Relaxed surfaces of Mn2TiO4 (P4322)

Miller indices refer to the conventional cell with roughly a = 6.1 Å, c = 8.6 Å. A slab's termination, or an adsorbate's site, needn't be the most stable one. Unless it was free, the lattice is the bulk crystal's, which may come from another functional.

A (110) slab (16 Mn, 32 O and 8 Ti atoms), relaxed in r2SCAN+U with the first 26 atoms held:
56
Lattice="8.5897 0 0 0 8.7232 0 0 0 23.4232" pbc="T T F"
O 6.475 1.03 9.132
O 4.262 7.693 9.132
Mn 4.295 1.103 9.368
O 2.114 1.339 9.441
Ti 2.147 3.249 9.358
O 0.18 3.427 9.401
O 1.968 5.296 9.401
Ti 0 5.474 9.358
O 0.033 7.384 9.441
Mn 6.442 7.621 9.368
O 4.115 3.292 9.536
O 6.622 5.431 9.536
Mn 7.516 2.191 10.471
Mn 3.221 6.532 10.471
O 2.327 3.292 11.405
O 8.41 5.431 11.405
O 4.328 1.339 11.501
O 6.263 3.427 11.54
O 4.474 5.296 11.54
O 6.409 7.384 11.501
Mn 2.147 1.103 11.573
Ti 4.295 3.249 11.583
Ti 6.442 5.474 11.583
Mn 0 7.621 11.573
O 8.557 1.03 11.81
O 2.18 7.693 11.81
Mn 3.892 2.699 6.695
O 8.28 1.262 7.041
O 5.946 2.913 6.988
O 4.351 0.844 7.073
O 4.234 5.692 7.105
O 2.348 7.625 7.065
O 6.166 7.91 7.143
Mn 8.521 3.247 7.243
Mn 2.095 5.578 7.242
Ti 6.455 1.028 7.293
Ti 4.204 7.56 7.305
O 2.176 3.391 7.402
O 0.024 5.24 7.507
Mn 1.025 0.031 8.111
Mn 5.435 4.495 8.242
Mn 1.139 4.226 12.7
Mn 5.317 8.692 12.829
O 4.319 3.483 13.434
O 6.472 5.332 13.539
Ti 8.499 1.16 13.636
Ti 2.16 7.694 13.647
Mn 6.39 3.143 13.699
Mn 4.229 5.476 13.699
O 1.874 0.814 13.798
O 8.529 3.03 13.841
O 6.643 1.095 13.872
O 1.648 5.811 13.95
O 3.984 7.459 13.902
O 0.055 7.88 13.868
Mn 8.185 6.026 14.246

A (110) slab with OH added as an adsorbate (1 H, 16 Mn, 33 O and 8 Ti atoms, net moment 1 μB), relaxed in r2SCAN+U with the first 15 atoms held:
58
Lattice="8.5897 0 0 0 8.7232 0 0 0 23.4232" pbc="T T F"
Mn 3.892 2.699 6.686
O 8.28 1.262 7.032
O 5.946 2.913 6.979
O 4.351 0.844 7.063
O 4.234 5.692 7.096
O 2.348 7.625 7.056
O 6.166 7.91 7.134
Mn 8.521 3.247 7.234
Mn 2.095 5.578 7.232
Ti 6.455 1.028 7.284
Ti 4.204 7.56 7.295
O 2.176 3.391 7.393
O 0.024 5.24 7.498
Mn 1.025 0.031 8.102
Mn 5.435 4.495 8.233
O 6.401 1.034 9.14
O 4.285 7.655 9.159
Ti 2.161 3.244 9.346
Ti 0.024 5.479 9.304
O 0.009 7.393 9.347
Mn 6.452 7.573 9.282
Mn 4.264 1.08 9.379
O 2.129 1.338 9.371
O 0.192 3.393 9.38
O 1.973 5.297 9.405
O 4.126 3.323 9.453
O 6.625 5.426 9.549
Mn 7.467 2.241 10.406
Mn 3.243 6.476 10.473
O 2.355 3.276 11.359
O 8.412 5.412 11.434
O 4.332 1.331 11.528
O 6.25 3.442 11.5
O 6.39 7.367 11.478
Mn 8.517 7.666 11.465
O 0.006 1.081 11.637
Mn 2.185 1.111 11.559
Ti 4.321 3.235 11.624
Ti 6.492 5.465 11.566
O 2.063 7.659 11.643
O 4.442 5.332 11.683
Mn 1.135 4.23 12.649
Mn 5.348 8.66 12.786
Ti 8.515 1.151 13.488
O 4.353 3.506 13.457
O 6.527 5.297 13.495
Ti 2.133 7.622 13.492
O 3.974 7.352 13.65
O 1.887 0.753 13.69
Mn 6.451 3.167 13.747
Mn 4.315 5.432 13.704
O 0.007 7.895 13.703
O 6.659 1.123 13.76
O 8.571 2.999 13.779
O 1.57 5.823 13.881
Mn 8.164 6.075 14.255
O 4.344 5.312 15.529
H 3.864 4.526 15.812

A (110) slab with OH added as an adsorbate (1 H, 16 Mn, 33 O and 8 Ti atoms, net moment 1 μB), relaxed in r2SCAN+U with the first 15 atoms held:
58
Lattice="8.5897 0 0 0 8.7232 0 0 0 23.4232" pbc="T T F"
Mn 3.892 2.699 6.686
O 8.28 1.262 7.032
O 5.946 2.913 6.979
O 4.351 0.844 7.063
O 4.234 5.692 7.096
O 2.348 7.625 7.056
O 6.166 7.91 7.134
Mn 8.521 3.247 7.234
Mn 2.095 5.578 7.232
Ti 6.455 1.028 7.284
Ti 4.204 7.56 7.295
O 2.176 3.391 7.393
O 0.024 5.24 7.498
Mn 1.025 0.031 8.102
Mn 5.435 4.495 8.233
O 6.4 1.033 9.139
O 4.283 7.655 9.159
Ti 2.159 3.245 9.347
Ti 0.021 5.481 9.304
O 0.009 7.393 9.347
Mn 6.451 7.573 9.283
Mn 4.262 1.081 9.376
O 2.129 1.339 9.372
O 0.191 3.393 9.379
O 1.972 5.296 9.404
O 4.125 3.325 9.457
O 6.624 5.428 9.548
Mn 7.467 2.239 10.405
Mn 3.24 6.476 10.472
O 2.353 3.276 11.36
O 8.412 5.41 11.431
O 4.332 1.333 11.526
O 6.248 3.443 11.492
O 6.391 7.367 11.477
Mn 8.516 7.663 11.467
O 0.004 1.078 11.636
Mn 2.184 1.111 11.557
Ti 4.318 3.236 11.623
Ti 6.489 5.465 11.568
O 2.062 7.656 11.646
O 4.444 5.333 11.678
Mn 1.134 4.233 12.65
Mn 5.342 8.658 12.784
Ti 8.513 1.15 13.487
O 4.35 3.507 13.457
O 6.53 5.298 13.492
Ti 2.13 7.623 13.494
O 1.887 0.759 13.683
Mn 6.452 3.165 13.734
Mn 4.309 5.434 13.699
O 3.972 7.355 13.655
O 0.007 7.896 13.714
O 6.656 1.121 13.753
O 8.569 2.997 13.776
O 1.569 5.825 13.885
Mn 8.162 6.075 14.261
O 4.322 5.321 15.522
H 3.954 4.474 15.794

A (110) slab with O added as an adsorbate (16 Mn, 33 O and 8 Ti atoms), relaxed in r2SCAN+U with the first 15 atoms held:
57
Lattice="8.5897 0 0 0 8.7232 0 0 0 23.4232" pbc="T T F"
Mn 3.892 2.699 6.686
O 8.28 1.262 7.032
O 5.946 2.913 6.979
O 4.351 0.844 7.063
O 4.234 5.692 7.096
O 2.348 7.625 7.056
O 6.166 7.91 7.134
Mn 8.521 3.247 7.234
Mn 2.095 5.578 7.232
Ti 6.455 1.028 7.284
Ti 4.204 7.56 7.295
O 2.176 3.391 7.393
O 0.024 5.24 7.498
Mn 1.025 0.031 8.102
Mn 5.435 4.495 8.233
O 6.401 1.033 9.14
O 4.284 7.659 9.159
Ti 2.16 3.242 9.347
Ti 0.022 5.48 9.304
Mn 6.452 7.574 9.286
Mn 4.265 1.084 9.38
O 2.128 1.337 9.374
O 0.192 3.392 9.381
O 1.973 5.295 9.4
O 0.012 7.394 9.351
O 4.125 3.319 9.458
O 6.627 5.428 9.545
Mn 7.466 2.24 10.409
Mn 3.231 6.485 10.46
O 2.352 3.279 11.362
O 8.415 5.413 11.426
O 4.329 1.332 11.537
O 6.246 3.442 11.497
O 6.387 7.367 11.482
Mn 8.514 7.66 11.471
O 0.003 1.073 11.635
Mn 2.181 1.111 11.562
Ti 4.315 3.237 11.631
O 4.442 5.334 11.646
Ti 6.495 5.46 11.565
O 2.07 7.654 11.662
Mn 1.136 4.238 12.657
Mn 5.339 8.656 12.79
Ti 8.507 1.158 13.488
O 4.351 3.533 13.461
O 6.528 5.3 13.487
Ti 2.106 7.627 13.508
Mn 4.294 5.458 13.644
O 1.875 0.76 13.689
Mn 6.444 3.168 13.746
O 3.974 7.351 13.693
O 0.004 7.896 13.718
O 6.653 1.119 13.753
O 8.562 3.002 13.765
O 1.546 5.835 13.881
Mn 8.146 6.079 14.277
O 4.263 5.387 15.483

A (110) slab with O added as an adsorbate (16 Mn, 33 O and 8 Ti atoms, net moment 2 μB), relaxed in r2SCAN+U with the first 15 atoms held:
57
Lattice="8.5897 0 0 0 8.7232 0 0 0 23.4232" pbc="T T F"
Mn 3.892 2.699 6.686
O 8.28 1.262 7.032
O 5.946 2.913 6.979
O 4.351 0.844 7.063
O 4.234 5.692 7.096
O 2.348 7.625 7.056
O 6.166 7.91 7.134
Mn 8.521 3.247 7.234
Mn 2.095 5.578 7.232
Ti 6.455 1.028 7.284
Ti 4.204 7.56 7.295
O 2.176 3.391 7.393
O 0.024 5.24 7.498
Mn 1.025 0.031 8.102
Mn 5.435 4.495 8.233
O 6.401 1.033 9.139
O 4.284 7.655 9.16
Ti 2.163 3.245 9.344
Ti 0.023 5.478 9.305
O 0.009 7.392 9.346
Mn 6.452 7.572 9.281
Mn 4.265 1.083 9.378
O 2.13 1.338 9.37
O 0.193 3.393 9.379
O 1.973 5.297 9.405
O 4.124 3.326 9.454
O 6.624 5.427 9.549
Mn 7.47 2.239 10.404
Mn 3.248 6.47 10.473
O 2.354 3.276 11.361
O 8.409 5.41 11.435
O 4.33 1.333 11.525
O 6.249 3.441 11.489
O 6.387 7.364 11.478
Mn 8.513 7.658 11.465
O 0.005 1.072 11.633
Mn 2.185 1.108 11.551
Ti 4.316 3.242 11.631
Ti 6.483 5.461 11.565
O 2.062 7.651 11.641
O 4.448 5.33 11.685
Mn 1.138 4.235 12.65
Mn 5.341 8.663 12.775
Ti 8.516 1.146 13.484
O 4.362 3.505 13.458
O 6.526 5.289 13.5
Ti 2.122 7.618 13.487
O 1.883 0.751 13.682
Mn 6.457 3.154 13.73
Mn 4.334 5.44 13.741
O 3.972 7.353 13.65
O 0.005 7.886 13.704
O 6.658 1.116 13.754
O 8.567 2.995 13.763
O 1.571 5.823 13.889
Mn 8.163 6.067 14.264
O 4.369 5.354 15.461

A (110) slab with O2H added as an adsorbate (1 H, 16 Mn, 34 O and 8 Ti atoms, net moment 1 μB), relaxed in r2SCAN+U with the first 15 atoms held:
59
Lattice="8.5897 0 0 0 8.7232 0 0 0 23.4232" pbc="T T F"
Mn 3.892 2.699 6.686
O 8.28 1.262 7.032
O 5.946 2.913 6.979
O 4.351 0.844 7.063
O 4.234 5.692 7.096
O 2.348 7.625 7.056
O 6.166 7.91 7.134
Mn 8.521 3.247 7.234
Mn 2.095 5.578 7.232
Ti 6.455 1.028 7.284
Ti 4.204 7.56 7.295
O 2.176 3.391 7.393
O 0.024 5.24 7.498
Mn 1.025 0.031 8.102
Mn 5.435 4.495 8.233
O 6.395 1.036 9.141
O 4.28 7.662 9.162
Ti 0.04 5.494 9.298
Mn 6.454 7.579 9.281
Mn 4.261 1.093 9.388
O 2.129 1.34 9.395
Ti 2.153 3.246 9.361
O 0.195 3.393 9.374
O 1.984 5.303 9.395
O 0.016 7.405 9.353
O 4.112 3.338 9.483
O 6.635 5.432 9.518
Mn 7.476 2.237 10.402
Mn 3.24 6.48 10.473
O 2.329 3.304 11.401
O 8.439 5.401 11.379
O 6.222 3.432 11.457
Ti 6.528 5.434 11.517
O 6.38 7.352 11.466
Mn 8.508 7.643 11.486
O 0.005 1.066 11.635
Mn 2.174 1.106 11.588
O 4.3 1.346 11.552
Ti 4.286 3.26 11.654
O 4.436 5.351 11.701
O 2.064 7.612 11.701
Mn 1.099 4.294 12.728
Mn 5.325 8.658 12.739
O 6.611 5.244 13.396
Ti 8.499 1.134 13.486
O 4.387 3.554 13.49
Ti 2.086 7.584 13.544
O 1.859 0.721 13.725
Mn 6.458 3.138 13.735
Mn 4.488 5.489 13.687
O 3.98 7.36 13.742
O 8.55 7.892 13.696
O 6.633 1.091 13.762
O 8.56 2.972 13.782
O 1.457 5.856 14.029
Mn 7.99 6.185 14.48
O 4.975 5.447 15.521
H 5.471 7.285 15.609
O 5.987 6.468 15.714

A (110) slab with O2H added as an adsorbate (1 H, 16 Mn, 34 O and 8 Ti atoms, net moment 1 μB), relaxed in r2SCAN+U with the first 15 atoms held:
59
Lattice="8.5897 0 0 0 8.7232 0 0 0 23.4232" pbc="T T F"
Mn 3.892 2.699 6.686
O 8.28 1.262 7.032
O 5.946 2.913 6.979
O 4.351 0.844 7.063
O 4.234 5.692 7.096
O 2.348 7.625 7.056
O 6.166 7.91 7.134
Mn 8.521 3.247 7.234
Mn 2.095 5.578 7.232
Ti 6.455 1.028 7.284
Ti 4.204 7.56 7.295
O 2.176 3.391 7.393
O 0.024 5.24 7.498
Mn 1.025 0.031 8.102
Mn 5.435 4.495 8.233
O 6.401 1.024 9.138
O 4.284 7.659 9.16
Ti 2.177 3.251 9.348
Ti 0.043 5.492 9.312
Mn 6.457 7.584 9.285
Mn 4.26 1.087 9.384
O 2.11 1.344 9.399
O 4.113 3.295 9.437
O 0.206 3.4 9.375
O 1.99 5.301 9.401
O 0.014 7.41 9.358
O 6.631 5.448 9.519
Mn 7.497 2.223 10.365
Mn 3.248 6.481 10.481
O 2.36 3.306 11.432
O 6.263 3.401 11.427
O 8.42 5.423 11.362
O 4.292 1.327 11.521
O 4.494 5.273 11.534
Ti 6.421 5.46 11.495
O 6.35 7.358 11.526
Mn 8.504 7.605 11.498
O 0 1.051 11.63
Mn 2.181 1.109 11.563
Ti 4.318 3.269 11.671
O 2.074 7.632 11.714
Mn 1.064 4.344 12.646
Mn 5.277 8.713 12.782
O 6.633 5.148 13.415
Ti 8.497 1.107 13.459
O 4.595 3.424 13.493
Mn 6.531 3.198 13.601
Ti 2.125 7.609 13.555
O 1.802 0.771 13.727
O 6.58 1.305 13.717
O 8.425 3.036 13.709
O 8.428 7.936 13.713
O 3.937 7.441 13.804
O 1.475 5.881 13.996
Mn 4.588 5.492 14.132
Mn 8.05 6.145 14.508
O 5.476 5.265 15.96
O 6.604 6.21 16.066
H 6.179 6.997 16.427

A (110) slab with O2H added as an adsorbate (1 H, 16 Mn, 34 O and 8 Ti atoms, net moment 1 μB), relaxed in r2SCAN+U with the first 15 atoms held:
59
Lattice="8.5897 0 0 0 8.7232 0 0 0 23.4232" pbc="T T F"
Mn 3.892 2.699 6.686
O 8.28 1.262 7.032
O 5.946 2.913 6.979
O 4.351 0.844 7.063
O 4.234 5.692 7.096
O 2.348 7.625 7.056
O 6.166 7.91 7.134
Mn 8.521 3.247 7.234
Mn 2.095 5.578 7.232
Ti 6.455 1.028 7.284
Ti 4.204 7.56 7.295
O 2.176 3.391 7.393
O 0.024 5.24 7.498
Mn 1.025 0.031 8.102
Mn 5.435 4.495 8.233
O 6.399 1.023 9.138
O 4.284 7.658 9.161
Ti 2.177 3.253 9.347
Ti 0.043 5.493 9.309
Mn 6.458 7.586 9.282
Mn 4.258 1.084 9.382
O 2.109 1.345 9.398
O 4.114 3.295 9.437
O 0.206 3.402 9.376
O 1.99 5.302 9.402
O 0.013 7.41 9.358
O 6.631 5.447 9.519
Mn 7.498 2.222 10.362
Mn 3.248 6.481 10.486
O 2.364 3.308 11.433
O 6.268 3.401 11.429
O 8.42 5.425 11.363
O 4.296 1.327 11.519
O 4.495 5.273 11.534
Ti 6.42 5.459 11.492
O 6.355 7.359 11.52
Mn 8.506 7.6 11.501
O 8.586 1.047 11.628
Mn 2.179 1.112 11.563
Ti 4.322 3.265 11.669
O 2.065 7.63 11.712
Mn 1.066 4.347 12.643
Mn 5.288 8.71 12.773
O 6.631 5.154 13.42
Ti 8.494 1.105 13.456
O 4.598 3.425 13.494
Mn 6.534 3.199 13.601
Ti 2.131 7.607 13.553
O 1.799 0.766 13.728
O 6.576 1.306 13.719
O 8.429 3.034 13.704
O 8.415 7.939 13.714
O 3.943 7.435 13.78
O 1.472 5.887 14
Mn 4.582 5.489 14.115
Mn 8.045 6.147 14.508
O 5.426 5.307 15.968
O 6.602 6.194 16.067
H 6.244 6.958 16.532

A (110) slab with OH added as an adsorbate (1 H, 16 Mn, 33 O and 8 Ti atoms, net moment 1 μB), relaxed in r2SCAN+U with the first 15 atoms held:
58
Lattice="8.5897 0 0 0 8.7232 0 0 0 23.4232" pbc="T T F"
Mn 3.892 2.699 6.686
O 8.28 1.262 7.032
O 5.946 2.913 6.979
O 4.351 0.844 7.063
O 4.234 5.692 7.096
O 2.348 7.625 7.056
O 6.166 7.91 7.134
Mn 8.521 3.247 7.234
Mn 2.095 5.578 7.232
Ti 6.455 1.028 7.284
Ti 4.204 7.56 7.295
O 2.176 3.391 7.393
O 0.024 5.24 7.498
Mn 1.025 0.031 8.102
Mn 5.435 4.495 8.233
O 6.416 1.038 9.144
O 4.301 7.666 9.144
Ti 2.178 3.291 9.336
Ti 8.588 5.476 9.307
O 0.016 7.388 9.346
Mn 6.467 7.582 9.271
Mn 4.268 1.084 9.371
O 4.116 3.277 9.369
O 0.192 3.404 9.384
O 1.974 5.283 9.39
O 2.097 1.315 9.501
O 6.633 5.432 9.543
Mn 3.27 6.457 10.403
Mn 7.546 2.189 10.463
O 2.385 3.31 11.311
Mn 2.09 1.142 11.493
O 4.136 1.286 11.495
O 6.243 3.4 11.464
O 4.465 5.282 11.529
O 8.388 5.456 11.48
O 6.359 7.375 11.469
Mn 8.494 7.741 11.474
O 0.192 1.072 11.596
Ti 6.428 5.483 11.564
O 2.129 7.627 11.573
Ti 4.323 3.231 11.654
Mn 1.181 4.247 12.56
Mn 5.307 8.699 12.75
O 2.005 0.881 13.379
O 4.362 3.442 13.444
Ti 2.181 7.665 13.39
O 6.455 5.325 13.516
O 6.739 1.113 13.567
Mn 6.489 3.156 13.638
O 8.581 3.091 13.661
Mn 4.184 5.474 13.697
O 0.177 7.867 13.667
Ti 0.006 1.215 13.828
O 1.789 5.791 13.803
O 3.988 7.482 13.765
Mn 8.254 6.011 14.043
O 0.157 1.134 15.672
H 8.309 0.432 16.159

A (110) slab with OH added as an adsorbate (1 H, 16 Mn, 33 O and 8 Ti atoms, net moment 1 μB), relaxed in r2SCAN+U with the first 15 atoms held:
58
Lattice="8.5897 0 0 0 8.7232 0 0 0 23.4232" pbc="T T F"
Mn 3.892 2.699 6.686
O 8.28 1.262 7.032
O 5.946 2.913 6.979
O 4.351 0.844 7.063
O 4.234 5.692 7.096
O 2.348 7.625 7.056
O 6.166 7.91 7.134
Mn 8.521 3.247 7.234
Mn 2.095 5.578 7.232
Ti 6.455 1.028 7.284
Ti 4.204 7.56 7.295
O 2.176 3.391 7.393
O 0.024 5.24 7.498
Mn 1.025 0.031 8.102
Mn 5.435 4.495 8.233
O 6.409 1.03 9.132
O 4.301 7.652 9.144
O 2.115 1.332 9.345
Ti 2.189 3.221 9.335
Ti 0.03 5.421 9.316
Mn 6.464 7.581 9.279
Mn 4.259 1.065 9.368
O 4.124 3.289 9.398
O 0.18 3.407 9.424
O 1.97 5.282 9.387
O 6.653 5.417 9.543
O 0.02 7.41 9.476
Mn 3.279 6.435 10.404
Mn 7.54 2.119 10.481
O 2.379 3.253 11.331
O 6.283 3.407 11.449
O 6.326 7.336 11.445
Mn 8.543 7.623 11.446
O 0.028 0.787 11.531
O 4.297 1.281 11.484
O 4.484 5.265 11.531
Ti 6.401 5.464 11.535
O 8.439 5.581 11.47
Mn 2.107 1.089 11.559
Ti 4.338 3.172 11.628
O 2.177 7.584 11.618
Mn 1.194 4.233 12.607
Mn 5.299 8.633 12.745
O 4.371 3.407 13.427
O 8.582 7.734 13.357
O 0.012 2.903 13.534
O 6.474 5.268 13.518
Ti 2.185 7.57 13.451
Mn 6.516 3.097 13.593
O 1.89 0.658 13.654
O 6.643 1.061 13.658
Mn 4.303 5.406 13.714
Ti 8.514 1.032 13.819
O 3.995 7.368 13.769
O 1.64 5.76 13.952
Mn 8.2 5.973 14.16
O 8.543 0.739 15.66
H 7.68 0.73 16.085

A (110) slab with OH added as an adsorbate (1 H, 16 Mn, 33 O and 8 Ti atoms, net moment 1 μB), relaxed in r2SCAN+U with the first 15 atoms held:
58
Lattice="8.5897 0 0 0 8.7232 0 0 0 23.4232" pbc="T T F"
Mn 3.892 2.699 6.686
O 8.28 1.262 7.032
O 5.946 2.913 6.979
O 4.351 0.844 7.063
O 4.234 5.692 7.096
O 2.348 7.625 7.056
O 6.166 7.91 7.134
Mn 8.521 3.247 7.234
Mn 2.095 5.578 7.232
Ti 6.455 1.028 7.284
Ti 4.204 7.56 7.295
O 2.176 3.391 7.393
O 0.024 5.24 7.498
Mn 1.025 0.031 8.102
Mn 5.435 4.495 8.233
O 6.407 1.029 9.136
O 4.293 7.649 9.153
Ti 2.158 3.235 9.333
Ti 0.038 5.492 9.311
Mn 6.46 7.595 9.277
Mn 4.241 1.059 9.36
O 2.103 1.343 9.365
O 4.132 3.287 9.422
O 0.2 3.404 9.397
O 1.973 5.301 9.402
O 0.009 7.401 9.361
O 6.625 5.455 9.538
Mn 7.56 2.14 10.452
Mn 3.237 6.484 10.459
O 2.403 3.283 11.357
O 6.285 3.418 11.402
O 4.302 1.296 11.479
O 4.468 5.275 11.536
O 8.385 5.446 11.452
Ti 6.431 5.48 11.496
O 6.34 7.357 11.528
Mn 8.48 7.767 11.489
Mn 2.093 1.147 11.583
Ti 4.368 3.182 11.56
O 2.104 7.674 11.656
O 0.017 1.083 11.754
Mn 1.094 4.203 12.537
Mn 5.296 8.712 12.794
O 4.555 3.377 13.426
Mn 6.507 3.174 13.55
O 6.484 5.162 13.524
Ti 2.138 7.643 13.485
O 1.876 0.781 13.718
O 6.579 1.295 13.687
O 8.392 3.109 13.695
Mn 4.205 5.421 13.658
O 0.014 7.826 13.667
O 1.709 5.754 13.831
O 3.963 7.427 13.767
Ti 8.547 1.109 13.891
Mn 8.222 5.962 14.122
O 8.49 1.039 15.739
H 7.653 1.183 16.187

A (110) slab with O added as an adsorbate (16 Mn, 33 O and 8 Ti atoms, net moment 2 μB), relaxed in r2SCAN+U with the first 15 atoms held:
57
Lattice="8.5897 0 0 0 8.7232 0 0 0 23.4232" pbc="T T F"
Mn 3.892 2.699 6.686
O 8.28 1.262 7.032
O 5.946 2.913 6.979
O 4.351 0.844 7.063
O 4.234 5.692 7.096
O 2.348 7.625 7.056
O 6.166 7.91 7.134
Mn 8.521 3.247 7.234
Mn 2.095 5.578 7.232
Ti 6.455 1.028 7.284
Ti 4.204 7.56 7.295
O 2.176 3.391 7.393
O 0.024 5.24 7.498
Mn 1.025 0.031 8.102
Mn 5.435 4.495 8.233
O 6.416 1.041 9.138
O 4.304 7.668 9.136
Ti 8.578 5.396 9.316
Mn 6.464 7.578 9.268
Mn 4.291 1.091 9.368
Ti 2.205 3.295 9.355
O 4.115 3.304 9.383
O 0.176 3.402 9.417
O 1.973 5.272 9.374
O 0.027 7.39 9.425
O 2.141 1.319 9.453
O 6.642 5.421 9.533
Mn 3.321 6.401 10.367
Mn 7.529 2.148 10.523
O 0.208 0.794 11.298
O 2.361 3.308 11.332
Mn 2.087 1.075 11.422
O 8.433 5.584 11.433
O 6.33 7.359 11.412
Mn 8.588 7.622 11.363
O 4.117 1.287 11.481
O 6.241 3.417 11.452
O 2.203 7.541 11.546
O 4.477 5.274 11.558
Ti 6.41 5.496 11.574
Ti 4.316 3.218 11.691
Mn 1.177 4.251 12.661
Mn 5.295 8.678 12.735
O 0.055 7.778 13.234
O 1.973 0.797 13.286
Ti 2.196 7.617 13.369
O 6.664 1.115 13.488
O 4.371 3.45 13.468
O 6.487 5.349 13.512
O 8.588 3.022 13.63
Mn 6.549 3.114 13.641
O 3.987 7.424 13.739
Mn 4.303 5.458 13.756
Ti 8.569 1.05 13.884
O 1.666 5.841 13.925
Mn 8.216 6.094 14.193
O 0.158 0.591 15.464

A (110) slab with O added as an adsorbate (16 Mn, 33 O and 8 Ti atoms, net moment 2 μB), relaxed in r2SCAN+U with the first 15 atoms held:
57
Lattice="8.5897 0 0 0 8.7232 0 0 0 23.4232" pbc="T T F"
Mn 3.892 2.699 6.686
O 8.28 1.262 7.032
O 5.946 2.913 6.979
O 4.351 0.844 7.063
O 4.234 5.692 7.096
O 2.348 7.625 7.056
O 6.166 7.91 7.134
Mn 8.521 3.247 7.234
Mn 2.095 5.578 7.232
Ti 6.455 1.028 7.284
Ti 4.204 7.56 7.295
O 2.176 3.391 7.393
O 0.024 5.24 7.498
Mn 1.025 0.031 8.102
Mn 5.435 4.495 8.233
O 6.399 1.03 9.139
O 4.3 7.657 9.147
Ti 2.169 3.294 9.339
Ti 0.003 5.499 9.31
O 0.007 7.399 9.342
Mn 6.461 7.594 9.28
Mn 4.25 1.071 9.36
O 4.124 3.282 9.394
O 0.205 3.41 9.38
O 1.976 5.293 9.39
O 2.107 1.328 9.483
O 6.615 5.459 9.538
Mn 7.558 2.169 10.425
Mn 3.274 6.453 10.423
O 2.404 3.318 11.336
O 6.256 3.402 11.378
O 8.384 5.457 11.423
O 0.205 1.061 11.501
Mn 2.067 1.14 11.493
O 4.128 1.278 11.489
O 4.464 5.263 11.549
Ti 6.426 5.496 11.542
O 6.343 7.371 11.523
Mn 8.482 7.756 11.497
Ti 4.357 3.202 11.601
O 2.122 7.623 11.573
Mn 1.088 4.214 12.511
Mn 5.282 0.024 12.814
O 1.989 0.862 13.394
O 4.559 3.38 13.43
Ti 2.17 7.664 13.389
Mn 6.543 3.184 13.547
O 6.517 5.185 13.5
O 6.628 1.318 13.573
O 0.139 7.814 13.647
O 8.405 3.184 13.684
Mn 4.089 5.409 13.685
O 3.979 7.442 13.74
O 1.815 5.738 13.763
Ti 0.014 1.147 14.022
Mn 8.287 5.956 14.143
O 0.128 1.078 15.645

A (110) slab with O2H added as an adsorbate (1 H, 16 Mn, 34 O and 8 Ti atoms, net moment 1 μB), relaxed in r2SCAN+U with the first 15 atoms held:
59
Lattice="8.5897 0 0 0 8.7232 0 0 0 23.4232" pbc="T T F"
Mn 3.892 2.699 6.686
O 8.28 1.262 7.032
O 5.946 2.913 6.979
O 4.351 0.844 7.063
O 4.234 5.692 7.096
O 2.348 7.625 7.056
O 6.166 7.91 7.134
Mn 8.521 3.247 7.234
Mn 2.095 5.578 7.232
Ti 6.455 1.028 7.284
Ti 4.204 7.56 7.295
O 2.176 3.391 7.393
O 0.024 5.24 7.498
Mn 1.025 0.031 8.102
Mn 5.435 4.495 8.233
O 6.417 1.032 9.138
O 4.292 7.65 9.153
Mn 4.246 1.065 9.336
Ti 2.15 3.24 9.332
Ti 0.03 5.495 9.311
Mn 6.46 7.597 9.284
O 2.102 1.342 9.355
O 4.129 3.288 9.412
O 0.193 3.399 9.402
O 1.967 5.296 9.397
O 0.008 7.404 9.372
O 6.626 5.456 9.538
Mn 7.565 2.129 10.476
Mn 3.229 6.48 10.452
O 2.401 3.284 11.347
O 4.307 1.294 11.448
O 6.283 3.422 11.392
Mn 2.117 1.119 11.539
Ti 4.364 3.177 11.542
O 4.466 5.275 11.526
O 8.382 5.448 11.468
Ti 6.423 5.475 11.505
O 6.352 7.359 11.524
Mn 8.477 7.763 11.519
O 2.071 7.634 11.647
O 0.046 1.088 11.798
Mn 1.1 4.195 12.541
Mn 5.282 8.704 12.772
O 4.535 3.369 13.41
Mn 6.483 3.172 13.548
O 6.469 5.161 13.519
Ti 2.147 7.659 13.484
O 1.941 0.774 13.614
O 6.572 1.295 13.601
Mn 4.152 5.401 13.647
O 8.372 3.122 13.714
O 1.709 5.744 13.823
O 3.968 7.413 13.753
O 0.003 7.859 13.772
Ti 8.55 1.152 13.883
Mn 8.224 5.955 14.088
O 0.657 1.16 15.655
O 7.852 1.362 16.018
H 7.582 0.482 16.32

A (110) slab with O2H added as an adsorbate (1 H, 16 Mn, 34 O and 8 Ti atoms, net moment 1 μB), relaxed in r2SCAN+U with the first 15 atoms held:
59
Lattice="8.5897 0 0 0 8.7232 0 0 0 23.4232" pbc="T T F"
Mn 3.892 2.699 6.686
O 8.28 1.262 7.032
O 5.946 2.913 6.979
O 4.351 0.844 7.063
O 4.234 5.692 7.096
O 2.348 7.625 7.056
O 6.166 7.91 7.134
Mn 8.521 3.247 7.234
Mn 2.095 5.578 7.232
Ti 6.455 1.028 7.284
Ti 4.204 7.56 7.295
O 2.176 3.391 7.393
O 0.024 5.24 7.498
Mn 1.025 0.031 8.102
Mn 5.435 4.495 8.233
O 6.418 1.038 9.142
O 4.294 7.665 9.146
Ti 2.185 3.302 9.344
Ti 8.586 5.463 9.308
O 0.017 7.384 9.335
Mn 6.457 7.579 9.274
Mn 4.276 1.087 9.372
O 4.112 3.284 9.376
O 0.192 3.403 9.377
O 1.976 5.286 9.4
O 2.1 1.311 9.495
O 6.631 5.429 9.544
Mn 7.518 2.218 10.448
Mn 3.248 6.488 10.438
O 2.37 3.298 11.325
Mn 8.533 7.727 11.423
Mn 2.105 1.118 11.463
O 4.193 1.302 11.49
O 6.24 3.41 11.492
O 4.461 5.291 11.533
O 8.385 5.428 11.471
O 6.359 7.38 11.465
O 0.146 1.115 11.622
Ti 6.431 5.492 11.569
O 2.147 7.684 11.618
Ti 4.315 3.236 11.672
Mn 1.163 4.234 12.602
Mn 5.323 8.709 12.758
O 2.03 0.939 13.299
O 4.347 3.464 13.464
O 6.452 5.348 13.525
Ti 2.163 7.704 13.493
O 0.113 7.884 13.514
O 6.713 1.133 13.665
Ti 8.588 1.196 13.694
O 8.566 3.079 13.743
Mn 6.475 3.18 13.67
Mn 4.195 5.504 13.687
O 1.753 5.82 13.817
O 3.981 7.511 13.799
Mn 8.239 6.063 14.067
O 0.598 0.814 15.522
O 1.594 8.48 15.586
H 2.325 0.232 16.005
